Relaxed structures: R-3m Bi2Te2S(0001) on Fd-3m Si(100)

7 cells of Bi2Te2S(0001) on 8 of Si(100), with [10-10] along [011]; the film is strained by +4.1% and +3.0% in the plane and −4.9% along its normal. The learned potential PET-MAD placed the film on the substrate, for up to three pairs of terminations. DFT then relaxed up to 6 Å on each side of the interface, with the rest of the substrate held and the rest of the film rigid, and the same atoms of each slab alone.

The interface (42 Bi, 16 H, 21 S, 136 Si and 42 Te atoms), relaxed in r2SCAN+rVV10:
257
Lattice="-7.6806 0 0 -3.8403 -15.3612 0 0 0 64.8" pbc="T T F"
H -9.598 -13.702 6.692
H -5.758 -13.702 6.692
H -9.598 -9.861 6.692
H -5.758 -9.861 6.692
H -5.758 -6.021 6.692
H -1.918 -6.021 6.692
H -5.758 -2.181 6.692
H -1.918 -2.181 6.692
H -9.606 -11.671 7.842
H -5.766 -11.671 7.842
H -9.606 -7.83 7.842
H -5.766 -7.83 7.842
H -5.766 -3.99 7.842
H -1.926 -3.99 7.842
H -5.766 -0.15 7.842
H -1.926 -0.15 7.842
Si -9.601 -13.138 8.066
Si -5.761 -13.138 8.066
Si -9.601 -9.298 8.066
Si -5.761 -9.298 8.066
Si -5.761 -5.457 8.066
Si -1.921 -5.457 8.066
Si -5.761 -1.617 8.066
Si -1.921 -1.617 8.066
Si -7.682 -13.466 9.357
Si -3.842 -13.466 9.357
Si -7.682 -9.625 9.357
Si -3.842 -9.625 9.357
Si -7.682 -5.785 9.357
Si -3.842 -5.785 9.357
Si -7.682 -1.945 9.357
Si -3.842 -1.945 9.357
Si -7.68 -11.543 10.714
Si -3.84 -11.543 10.714
Si -7.68 -7.703 10.714
Si -3.84 -7.703 10.714
Si -7.68 -3.863 10.714
Si -3.84 -3.863 10.714
Si -7.68 -0.022 10.714
Si -3.84 -0.022 10.714
Si -9.601 -15.359 12.07
Si -5.761 -15.359 12.07
Si -9.601 -11.519 12.07
Si -5.761 -11.519 12.07
Si -5.761 -7.679 12.07
Si -1.921 -7.679 12.07
Si -5.761 -3.838 12.07
Si -1.921 -3.838 12.07
Si -9.601 -13.441 13.424
Si -5.76 -13.441 13.424
Si -9.601 -9.601 13.424
Si -5.76 -9.601 13.424
Si -5.76 -5.76 13.424
Si -1.92 -5.76 13.424
Si -5.76 -1.92 13.424
Si -1.92 -1.92 13.424
Si -7.681 -13.441 14.782
Si -3.84 -13.441 14.782
Si -7.681 -9.601 14.782
Si -3.84 -9.601 14.782
Si -7.681 -5.76 14.782
Si -3.84 -5.76 14.782
Si -7.681 -1.92 14.782
Si -3.84 -1.92 14.782
Si -7.681 -11.521 16.14
Si -3.84 -11.521 16.14
Si -7.681 -7.681 16.14
Si -3.84 -7.681 16.14
Si -7.681 -3.84 16.14
Si -3.84 -3.84 16.14
Si -3.84 0 16.14
Si 0 0 16.14
Si -9.601 -11.521 17.498
Si -5.76 -11.521 17.498
Si -5.76 -7.681 17.498
Si -1.92 -7.681 17.498
Si -5.76 -3.84 17.498
Si -1.92 -3.84 17.498
Si -5.76 0 17.498
Si -1.92 0 17.498
Si -9.601 -13.441 18.855
Si -5.76 -13.441 18.855
Si -9.601 -9.601 18.855
Si -5.76 -9.601 18.855
Si -5.76 -5.76 18.855
Si -1.92 -5.76 18.855
Si -5.76 -1.92 18.855
Si -1.92 -1.92 18.855
Si -7.681 -13.441 20.213
Si -3.84 -13.441 20.213
Si -7.681 -9.601 20.213
Si -3.84 -9.601 20.213
Si -7.681 -5.76 20.213
Si -3.84 -5.76 20.213
Si -7.681 -1.92 20.213
Si -3.84 -1.92 20.213
Si -7.681 -11.521 21.571
Si -3.84 -11.521 21.571
Si -7.681 -7.681 21.571
Si -3.84 -7.681 21.571
Si -7.681 -3.84 21.571
Si -3.84 -3.84 21.571
Si -3.84 0 21.571
Si 0 0 21.571
Si -9.601 -11.521 22.929
Si -5.76 -11.521 22.929
Si -5.76 -7.681 22.929
Si -1.92 -7.681 22.929
Si -5.76 -3.84 22.929
Si -1.92 -3.84 22.929
Si -5.76 0 22.929
Si -1.92 0 22.929
Si -9.601 -13.441 24.286
Si -5.76 -13.441 24.286
Si -9.601 -9.601 24.286
Si -5.76 -9.601 24.286
Si -5.76 -5.76 24.286
Si -1.92 -5.76 24.286
Si -5.76 -1.92 24.286
Si -1.92 -1.92 24.286
Si -7.698 -13.438 25.596
Si -3.828 -9.698 25.645
Si -7.685 -9.536 25.639
Si -3.838 -5.84 25.639
Si -7.674 -5.677 25.646
Si -3.856 -1.938 25.599
Si -3.829 -13.458 25.721
Si -7.67 -1.909 25.722
Si -7.702 -11.502 26.907
Si -3.856 -3.879 26.911
Si -3.87 -0.008 26.919
Si -3.784 -7.806 26.984
Si -7.632 -7.572 26.982
Si -3.844 -11.55 27.136
Si -7.675 -3.825 27.131
Si -0.009 -0.005 27.148
Si -5.707 -7.762 28.331
Si -5.889 -15.358 28.368
Si -9.51 -11.523 28.438
Si -5.882 -11.539 28.354
Si -9.538 -7.664 28.357
Si -5.667 -3.875 28.437
Si -2.026 -3.827 28.36
Si -5.677 -0.018 28.458
Si -8.752 -9.556 29.524
Si -4.959 -5.873 29.516
Si -8.752 -13.443 29.595
Si -6.357 -9.625 29.648
Si -2.561 -5.761 29.585
Si -4.934 -1.962 29.608
Si -6.356 -13.444 29.701
Si -2.535 -1.91 29.679
Te -9.576 -9.014 31.935
Te -5.669 -6.704 31.906
Te -1.81 -4.471 31.91
Te -1.768 -0.225 31.942
Te -9.684 -13.351 32.022
Te -5.625 -11.298 31.955
Te -5.841 -2.315 32.018
Bi -8.266 -11.126 33.666
Bi -8.333 -6.603 33.703
Bi -4.407 -4.613 33.668
Bi -4.462 -0.171 33.7
Bi -4.546 -9.142 33.779
Bi -4.74 -13.427 33.948
Bi -0.904 -2.227 33.964
S -6.895 -9.031 35.23
S -3 -6.614 35.222
S -6.877 -4.747 35.232
S -7.081 -13.346 35.304
S -2.98 -10.961 35.259
S -3.25 -2.344 35.3
S -6.579 -0.15 35.384
Bi -9.479 -13.334 37.008
Bi -5.638 -11.139 37.008
Bi -9.479 -8.945 37.008
Bi -5.638 -6.75 37.008
Bi -1.798 -4.556 37.008
Bi -5.638 -2.361 37.008
Bi -1.798 -0.167 37.008
Te -4.346 -13.335 38.704
Te -8.186 -11.14 38.704
Te -4.346 -8.946 38.704
Te -8.186 -6.751 38.704
Te -4.346 -4.557 38.704
Te -8.186 -2.362 38.704
Te -4.346 -0.168 38.704
Te -6.922 -13.329 41.692
Te -3.082 -11.134 41.692
Te -6.922 -8.94 41.692
Te -3.082 -6.745 41.692
Te -6.922 -4.551 41.692
Te -3.082 -2.356 41.692
Te -6.922 -0.162 41.692
Bi -9.473 -13.33 43.387
Bi -5.633 -11.136 43.387
Bi -9.473 -8.941 43.387
Bi -5.633 -6.747 43.387
Bi -1.792 -4.552 43.387
Bi -5.633 -2.358 43.387
Bi -1.792 -0.163 43.387
S -4.353 -13.332 45.044
S -8.194 -11.137 45.044
S -4.353 -8.943 45.044
S -8.194 -6.748 45.044
S -4.353 -4.554 45.044
S -8.194 -2.359 45.044
S -4.353 -0.165 45.044
Bi -6.918 -13.334 46.702
Bi -3.078 -11.139 46.702
Bi -6.918 -8.945 46.702
Bi -3.078 -6.75 46.702
Bi -6.918 -4.556 46.702
Bi -3.078 -2.361 46.702
Bi -6.919 -0.167 46.702
Te -9.466 -13.335 48.398
Te -5.626 -11.14 48.398
Te -9.466 -8.946 48.398
Te -5.626 -6.751 48.398
Te -1.786 -4.557 48.398
Te -5.626 -2.362 48.398
Te -1.786 -0.168 48.398
Te -4.362 -13.329 51.386
Te -8.202 -11.134 51.386
Te -4.362 -8.94 51.386
Te -8.202 -6.745 51.386
Te -4.362 -4.551 51.386
Te -8.202 -2.356 51.386
Te -4.362 -0.162 51.386
Bi -6.913 -13.33 53.081
Bi -3.072 -11.136 53.081
Bi -6.913 -8.941 53.081
Bi -3.072 -6.747 53.081
Bi -6.913 -4.552 53.081
Bi -3.072 -2.358 53.081
Bi -6.913 -0.163 53.081
S -9.462 -13.328 54.732
S -5.622 -11.134 54.732
S -9.462 -8.94 54.732
S -5.622 -6.745 54.732
S -1.781 -4.551 54.732
S -5.622 -2.356 54.732
S -1.781 -0.162 54.732
Bi -4.35 -13.328 56.411
Bi -8.19 -11.133 56.411
Bi -4.35 -8.939 56.411
Bi -8.19 -6.744 56.411
Bi -4.35 -4.55 56.411
Bi -8.19 -2.355 56.411
Bi -4.35 -0.161 56.411
Te -6.896 -13.331 58.105
Te -3.055 -11.137 58.105
Te -6.896 -8.942 58.105
Te -3.055 -6.748 58.105
Te -6.896 -4.553 58.105
Te -3.055 -2.359 58.105
Te -6.896 -0.165 58.105

The strained slab of R-3m Bi2Te2S(0001) alone (42 Bi, 21 S and 42 Te atoms), relaxed in r2SCAN+rVV10:
105
Lattice="-7.6806 0 0 -3.8403 -15.3612 0 0 0 40.32" pbc="T T F"
Te -9.552 -13.387 7.099
Te -5.711 -11.19 7.1
Te -9.552 -9.001 7.1
Te -5.712 -6.804 7.102
Te -1.871 -4.612 7.102
Te -5.713 -2.418 7.103
Te -1.872 -0.219 7.101
Bi -4.422 -13.386 8.791
Bi -8.262 -11.193 8.791
Bi -4.421 -8.996 8.793
Bi -8.264 -6.807 8.792
Bi -4.423 -4.609 8.793
Bi -8.262 -2.415 8.792
Bi -4.425 -0.22 8.793
S -6.98 -13.389 10.471
S -3.138 -11.194 10.468
S -6.978 -9.002 10.471
S -3.14 -6.805 10.471
S -6.979 -4.613 10.47
S -3.14 -2.416 10.47
S -6.98 -0.223 10.473
Bi -9.54 -13.391 12.124
Bi -5.699 -11.197 12.124
Bi -9.54 -9.002 12.124
Bi -5.699 -6.808 12.124
Bi -1.859 -4.613 12.124
Bi -5.699 -2.419 12.124
Bi -1.859 -0.224 12.124
Te -4.407 -13.392 13.82
Te -8.247 -11.198 13.82
Te -4.407 -9.003 13.82
Te -8.247 -6.809 13.82
Te -4.407 -4.614 13.82
Te -8.247 -2.42 13.82
Te -4.407 -0.225 13.82
Te -6.983 -13.386 16.808
Te -3.143 -11.192 16.808
Te -6.983 -8.997 16.808
Te -3.143 -6.803 16.808
Te -6.983 -4.608 16.808
Te -3.143 -2.414 16.808
Te -6.983 -0.219 16.808
Bi -9.534 -13.387 18.503
Bi -5.693 -11.193 18.503
Bi -9.534 -8.998 18.503
Bi -5.693 -6.804 18.503
Bi -1.853 -4.61 18.503
Bi -5.693 -2.415 18.503
Bi -1.853 -0.221 18.503
S -4.414 -13.389 20.16
S -8.254 -11.195 20.16
S -4.414 -9 20.16
S -8.254 -6.806 20.16
S -4.414 -4.611 20.16
S -8.254 -2.417 20.16
S -4.414 -0.222 20.16
Bi -6.979 -13.391 21.819
Bi -3.139 -11.197 21.819
Bi -6.979 -9.002 21.819
Bi -3.139 -6.808 21.819
Bi -6.979 -4.613 21.819
Bi -3.139 -2.419 21.819
Bi -6.979 -0.224 21.819
Te -9.527 -13.392 23.514
Te -5.687 -11.198 23.514
Te -9.527 -9.003 23.514
Te -5.687 -6.809 23.514
Te -1.847 -4.614 23.514
Te -5.687 -2.42 23.514
Te -1.847 -0.225 23.514
Te -4.423 -13.386 26.502
Te -8.263 -11.192 26.502
Te -4.423 -8.997 26.502
Te -8.263 -6.803 26.502
Te -4.423 -4.608 26.502
Te -8.263 -2.414 26.502
Te -4.423 -0.219 26.502
Bi -6.973 -13.387 28.197
Bi -3.133 -11.193 28.197
Bi -6.974 -8.998 28.197
Bi -3.133 -6.804 28.197
Bi -6.974 -4.61 28.197
Bi -3.133 -2.415 28.197
Bi -6.973 -0.221 28.197
S -9.523 -13.386 29.848
S -5.682 -11.191 29.848
S -9.523 -8.997 29.848
S -5.682 -6.803 29.848
S -1.842 -4.608 29.848
S -5.682 -2.414 29.848
S -1.842 -0.219 29.848
Bi -4.41 -13.385 31.528
Bi -8.251 -11.191 31.528
Bi -4.41 -8.996 31.528
Bi -8.251 -6.802 31.528
Bi -4.41 -4.607 31.528
Bi -8.251 -2.413 31.528
Bi -4.41 -0.218 31.528
Te -6.957 -13.389 33.221
Te -3.116 -11.194 33.221
Te -6.957 -9 33.221
Te -3.116 -6.805 33.221
Te -6.957 -4.611 33.221
Te -3.116 -2.417 33.221
Te -6.957 -0.222 33.221
